Relaxed structures: Si/Si0.4375Ge0.5625 on Si0.25Ge0.75(001)

Each layer is strained to the substrate's lattice, and an alloy is one quasirandom cell.

A superlattice of the two layers (Ge27Si69), relaxed in r2SCAN:
96
Lattice="7.9139 0 0 0 7.9139 0 0 0 32.4517" pbc="T T T"
Si 3.957 0.017 0.683
Si 3.963 3.942 0.662
Si 7.909 3.964 0.656
Si 0 7.909 0.665
Si 1.976 -0.001 1.995
Si 1.978 3.958 1.981
Si 5.937 3.959 1.99
Si 5.939 7.913 1.996
Si 1.975 1.981 3.314
Si 5.939 1.98 3.317
Si 1.98 5.933 3.315
Si 5.934 5.935 3.319
Si 0.001 1.98 4.645
Si 3.956 1.979 4.638
Si 0.001 5.934 4.641
Si 3.956 5.934 4.643
Si 3.956 0 5.966
Si 0 3.958 5.969
Si 3.957 3.956 5.967
Si 0 7.913 5.967
Si 1.979 -0.001 7.293
Si 5.934 -0.001 7.293
Si 1.979 3.957 7.292
Si 5.935 3.957 7.292
Si 1.979 1.979 8.617
Si 5.935 1.979 8.618
Si 1.979 5.934 8.618
Si 5.934 5.934 8.619
Si 0 1.979 9.941
Si 3.956 1.981 9.944
Si 0 5.934 9.944
Si 3.956 5.932 9.945
Si 0 0.001 11.266
Si 3.956 0 11.263
Si 0.002 3.955 11.269
Si 3.955 3.956 11.277
Si 1.98 0.001 12.589
Si 5.933 0.001 12.588
Si 1.974 3.955 12.606
Si 5.94 3.955 12.596
Si 1.977 1.969 13.929
Si 5.936 1.974 13.921
Si 1.975 5.944 13.921
Si 5.938 5.939 13.913
Si 3.96 1.976 15.244
Si 3.96 5.938 15.228
Si 7.91 5.965 15.245
Si 7.91 1.947 15.25
Ge -0.001 3.957 16.583
Ge 3.957 3.965 16.604
Ge 3.983 7.906 16.611
Si 7.89 7.911 16.604
Ge 1.967 3.978 18.024
Ge 5.947 3.978 18.022
Ge 1.949 7.892 17.99
Si 5.965 7.894 17.98
Ge 5.945 1.936 19.391
Ge 1.971 1.968 19.424
Si 1.947 5.946 19.389
Si 5.97 5.977 19.358
Ge 3.966 5.951 20.706
Si 7.907 5.972 20.726
Si 7.906 1.945 20.787
Si 3.967 1.965 20.762
Ge 3.989 3.942 22.121
Ge 7.882 3.974 22.089
Si 7.913 7.899 22.12
Ge 3.957 0.017 22.151
Ge 1.965 3.98 23.51
Si 5.95 3.979 23.507
Si 1.944 7.892 23.482
Si 5.969 7.891 23.48
Si 5.946 5.944 24.821
Si 1.968 5.975 24.85
Ge 1.938 1.937 24.883
Ge 5.975 1.969 24.851
Ge 3.965 5.953 26.19
Ge 7.905 5.97 26.223
Si 7.903 1.943 26.282
Ge 3.966 1.963 26.254
Si 7.882 0.012 27.641
Ge -0.001 3.941 27.609
Ge 3.957 3.977 27.628
Ge 3.99 7.895 27.671
Ge 1.97 3.982 29.044
Ge 5.944 3.983 29.043
Ge 1.942 7.889 29.024
Si 5.972 7.89 29.035
Ge 5.941 1.949 30.424
Ge 1.975 1.973 30.445
Si 1.943 5.941 30.421
Si 5.973 5.964 30.402
Si 3.962 1.97 31.801
Si 7.91 1.976 31.809
Ge 3.962 5.947 31.75
Si 7.911 5.94 31.77
